Relaxed point defects in LiAlGeSiN4 (I-4)

Each is one defect in a periodic cell, named by the atoms that it adds and removes. Nearby atoms may have rearranged, and its site needn't be the most stable one. Unless it was free, the lattice is the bulk crystal's, which may come from another functional.

One Li vacancy (Al10Ge10Li9N40Si10, charge +3), loosely relaxed in r2SCAN:
79
Lattice="-4.3514 0 8.5468 -8.7028 4.3514 0 -6.5271 -6.5271 -4.2734" pbc="T T T"
N -12.126 -3.297 -3.122
N -14.76 -1.737 -2.842
Si -8.71 -2.161 -2.153
Al -10.907 -0.129 -2.238
Al -10.877 -4.354 -2.148
Al -6.687 -4.294 -2.03
Si -13.059 -2.398 -2.016
N -9.797 1.119 -1.26
N -5.45 -3.175 -1.178
N -9.81 -3.122 -1.179
N -12.055 -1.232 -1.217
N -7.614 -1.203 -1.176
N -3.299 -1.227 -1.238
N -7.671 -5.461 -0.928
N -14.09 -3.245 -0.933
Ge -11.044 1.942 -0.276
Ge -10.903 -2.181 -0.011
Ge -6.53 -2.151 -0.005
Li -13.088 -0.03 -0.014
Li -8.686 0.004 -0.032
Li -4.322 0.002 0.002
Ge -6.552 2.14 -0.042
Li -8.77 -4.276 0.108
Ge -15.24 -2.187 0.122
N -5.532 -1.08 1.139
N -9.924 -1.044 1.095
N -9.915 -5.441 1.172
N -11.842 -3.256 1.157
N -7.488 -3.231 1.169
N -14.226 -1.07 1.181
N -7.479 1.061 1.157
N -3.106 1.109 1.158
N -11.77 1.183 1.166
N -9.17 3.912 1.427
Si -10.913 -4.377 2.118
Al -13.041 -2.181 2.146
Al -8.702 -2.092 2.06
Al -4.328 -2.11 2.135
Si -15.179 0.038 2.101
Si -10.834 0.009 2.137
Si -6.502 -0.015 2.133
Al -17.459 -2.209 2.157
Al -8.546 2.109 2.236
Si -2.177 0.209 2.267
N -11.968 -5.317 3.1
N -14.147 -3.378 3.113
N -9.835 -3.316 3.056
N -16.295 -0.978 3.078
N -7.617 -0.966 3.108
N -11.945 -0.937 3.074
N -3.171 -0.942 3.08
N -14.117 1.006 3.094
N -9.773 1.006 3.093
N -5.415 0.953 3.107
Ge -8.561 -4.135 3.999
Ge -13.031 -4.342 4.233
Li -6.498 -2.149 4.244
Ge -13.033 0.013 4.243
Li -15.244 -2.209 4.256
Li -10.914 -2.162 4.255
Ge -8.69 0.009 4.277
Ge -4.325 0.003 4.274
Li -10.85 2.181 4.286
Li -6.468 2.098 4.381
N -7.829 -3.356 5.43
N -12.096 -3.255 5.425
N -14.014 -1.112 5.368
N -9.707 -1.093 5.384
N -5.311 -1.107 5.399
N -12.071 1.084 5.403
N -7.734 1.06 5.456
N -9.693 3.247 5.488
Si -8.801 -2.18 6.353
Al -10.88 0.009 6.395
Al -6.485 0.003 6.397
Si -13.029 2.175 6.368
Si -8.701 2.155 6.431
N -9.775 1.172 7.398
N -11.993 3.103 7.386

One Li vacancy (Al10Ge10Li9N40Si10, charge +2, atomic moments summing to 2.1 μB), loosely relaxed in r2SCAN:
79
Lattice="-4.3514 0 8.5468 -8.7028 4.3514 0 -6.5271 -6.5271 -4.2734" pbc="T T T"
N -12.067 -3.258 -3.116
N -13.959 -1.026 -3.067
Al -10.875 -4.352 -2.12
Al -6.549 -4.321 -2.112
Si -13.017 -2.207 -2.105
Si -8.7 -2.168 -2.134
Al -10.869 -0.027 -2.143
N -7.607 -5.558 -1.171
N -14.142 -3.143 -1.171
N -9.782 -3.146 -1.162
N -11.962 -1.205 -1.151
N -7.617 -1.202 -1.158
N -3.28 -1.204 -1.178
N -9.787 1.195 -1.174
N -5.438 -3.147 -1.146
Ge -10.897 2.158 -0.063
Li -8.695 -4.346 -0.001
Ge -15.22 -2.168 -0.002
Ge -10.859 -2.177 0.001
Ge -6.532 -2.168 0.007
Li -13.047 0.004 -0.004
Li -8.698 -0.005 -0.003
Li -4.361 0 0.002
Ge -6.51 2.155 0.048
N -9.903 -5.445 1.164
N -11.845 -3.267 1.152
N -7.496 -3.267 1.158
N -14.243 -1.086 1.152
N -9.901 -1.082 1.156
N -5.553 -1.081 1.158
N -11.816 1.125 1.174
N -7.499 1.076 1.165
N -3.154 1.082 1.158
N -9.969 3.2 1.204
Si -10.847 -4.327 2.103
Al -17.375 -2.153 2.109
Al -13.035 -2.166 2.128
Al -8.691 -2.166 2.127
Al -4.358 -2.162 2.142
Si -15.214 0.006 2.122
Si -10.858 -0.001 2.143
Si -6.521 -0.009 2.145
Si -2.206 0.03 2.169
Al -8.674 2.147 2.161
N -12.012 -5.276 3.072
N -14.11 -3.401 3.096
N -9.794 -3.373 3.104
N -16.296 -0.978 3.104
N -11.955 -0.962 3.104
N -7.609 -0.976 3.12
N -3.258 -0.97 3.123
N -14.141 0.974 3.109
N -9.787 0.973 3.123
N -5.442 0.971 3.119
Ge -8.683 -4.337 4.21
Ge -13.065 -4.335 4.318
Li -15.216 -2.179 4.27
Li -10.878 -2.171 4.266
Li -6.523 -2.182 4.258
Ge -13.053 -0.002 4.258
Ge -8.702 -0.009 4.273
Ge -4.353 0.007 4.274
Li -10.872 2.172 4.274
Li -6.526 2.172 4.275
N -12.074 -3.253 5.434
N -7.762 -3.301 5.448
N -14.016 -1.092 5.421
N -9.68 -1.091 5.43
N -5.325 -1.088 5.431
N -12.081 1.09 5.424
N -7.731 1.086 5.43
N -9.662 3.266 5.426
Si -8.733 -2.178 6.409
Al -10.891 -0.009 6.402
Al -6.548 -0.024 6.386
Si -13.083 2.146 6.371
Si -8.697 2.175 6.394
N -11.911 3.091 7.339
N -9.814 1.229 7.37

One Li vacancy (Al20Ge20Li19N80Si20, charge -1), relaxed in r2SCAN:
159
Lattice="8.7028 4.3514 -8.5468 4.3514 -8.7028 -8.5468 -4.3514 8.7028 -8.5468" pbc="T T T"
N 7.607 5.322 -22.518
Li 6.528 2.178 -21.372
Li 6.526 6.527 -21.367
N 5.322 1.094 -20.206
N 9.674 1.089 -20.205
N 7.733 3.262 -20.205
N 5.32 5.443 -20.204
Al 6.527 0 -19.232
Al 10.877 -0.008 -19.227
Si 4.344 2.175 -19.226
Si 8.703 2.176 -19.231
Al 6.526 4.35 -19.231
Si 4.349 6.528 -19.228
N 3.262 1.206 -18.252
N 7.616 1.206 -18.253
N 5.437 3.147 -18.253
N 3.264 5.557 -18.251
N 7.616 5.556 -18.253
N 5.436 7.499 -18.251
N 9.78 -1.202 -18.247
Ge 10.896 -2.196 -17.101
Li 4.345 0 -17.095
Li 8.702 -0.001 -17.092
Ge 2.155 2.158 -17.084
Ge 6.525 2.176 -17.093
Li 4.351 4.352 -17.094
Ge 2.175 6.527 -17.09
Ge 6.527 6.529 -17.093
Li 4.352 8.708 -17.09
N 9.908 -3.267 -15.935
N 3.146 -1.085 -15.934
N 7.497 -1.087 -15.935
N 1.229 1.106 -15.9
N 5.555 1.086 -15.934
N 9.907 1.086 -15.933
N 3.149 3.274 -15.939
N 7.498 3.265 -15.933
N 1.203 5.439 -15.931
N 5.556 5.438 -15.933
N 3.148 7.616 -15.931
N 5.557 9.792 -15.933
N 3.122 11.949 -15.9
Si 10.886 -4.359 -14.965
Al 4.346 -2.171 -14.964
Al 8.708 -2.18 -14.965
Si 2.167 0.008 -14.965
Si 6.526 -0.001 -14.958
Si 10.879 -0.007 -14.96
Al 0 2.153 -14.974
Al 4.343 2.177 -14.959
Al 8.704 2.175 -14.955
Si 2.176 4.347 -14.957
Si 6.527 4.352 -14.955
Al 4.351 6.527 -14.953
Si 2.174 8.707 -14.957
Al 4.35 10.902 -14.974
N 9.781 -5.318 -13.972
N 3.264 -3.377 -13.983
N 7.61 -3.377 -13.981
N 1.095 -0.971 -13.971
N 5.444 -0.974 -13.981
N 9.79 -0.974 -13.983
N 3.272 0.966 -13.972
N 7.611 0.969 -13.982
N 1.085 3.382 -13.981
N 5.44 3.38 -13.981
N 3.263 5.321 -13.977
N 7.613 5.321 -13.981
N 1.088 7.733 -13.977
N 5.445 7.732 -13.98
N 3.265 9.672 -13.981
Ge 8.698 -4.351 -12.818
Ge 4.352 -4.347 -12.821
Li 2.176 -2.176 -12.82
Li 6.527 -2.176 -12.82
Ge 0 0 -12.826
Ge 4.356 -0.001 -12.818
Ge 8.702 -0.004 -12.821
Li 2.175 2.173 -12.825
Li 6.527 2.175 -12.819
Ge -0.001 4.35 -12.823
Ge 4.353 4.351 -12.815
Li 2.176 6.527 -12.819
Li 6.53 6.526 -12.813
Ge -0.003 8.703 -12.815
Ge 4.351 8.705 -12.824
N 3.385 -5.43 -11.667
N 7.728 -5.439 -11.656
N 5.325 -3.259 -11.658
N 3.382 -1.091 -11.657
N 7.728 -1.092 -11.658
N 0.969 1.09 -11.658
N 5.326 1.088 -11.656
N 9.669 1.079 -11.667
N -0.972 3.262 -11.658
N 3.38 3.257 -11.659
N 7.732 3.256 -11.668
N 0.969 5.44 -11.661
N 5.321 5.437 -11.658
N -0.97 7.618 -11.657
N 3.381 7.614 -11.661
Si 4.343 -6.535 -10.674
Al 6.522 -4.357 -10.675
Si 4.353 -2.176 -10.681
Al 2.176 0.001 -10.685
Al 6.532 0.006 -10.675
Si -0.001 2.176 -10.684
Si 4.358 2.177 -10.679
Si 8.711 2.184 -10.674
Al -2.175 4.36 -10.68
Al 2.175 4.351 -10.685
Al 6.55 4.352 -10.665
Si -0.005 6.526 -10.681
Si 4.356 6.528 -10.682
Al -2.2 8.702 -10.665
N 5.436 -5.557 -9.705
N 3.266 -3.148 -9.705
N 1.087 -1.205 -9.706
N 5.438 -1.206 -9.704
N 3.265 1.205 -9.706
N 7.618 1.206 -9.705
N 1.087 3.146 -9.706
N 5.441 3.145 -9.706
N -1.078 5.553 -9.7
N 3.264 5.555 -9.708
N 7.597 5.58 -9.739
N -3.246 7.474 -9.738
N 1.087 7.5 -9.708
Ge -2.194 6.547 -8.554
Li 4.351 -4.358 -8.544
Ge 2.175 -2.177 -8.546
Li 0 0 -8.546
Li 4.352 -0.001 -8.547
Ge 2.177 2.175 -8.547
Ge 6.547 2.194 -8.538
Li 0 4.351 -8.545
Li 4.357 4.351 -8.549
Ge 2.175 6.527 -8.549
N 3.144 -5.441 -7.387
N 3.146 -1.087 -7.386
N 1.204 1.087 -7.386
N 5.553 1.078 -7.392
N -1.205 3.266 -7.386
N 3.148 3.266 -7.388
N 1.206 5.438 -7.388
Al 4.351 -2.176 -6.407
Si 2.176 0 -6.409
Al -0.001 2.176 -6.408
Al 4.359 2.175 -6.412
Si -2.177 4.359 -6.413
Si 2.176 4.353 -6.411
N 3.257 -3.38 -5.433
N 1.09 -0.97 -5.434
N 3.262 0.971 -5.434
N 1.091 3.382 -5.435
Li 2.173 -2.175 -4.266
Ge 0 0 -4.266
Li 2.176 2.176 -4.272
N 0.97 1.096 -3.121
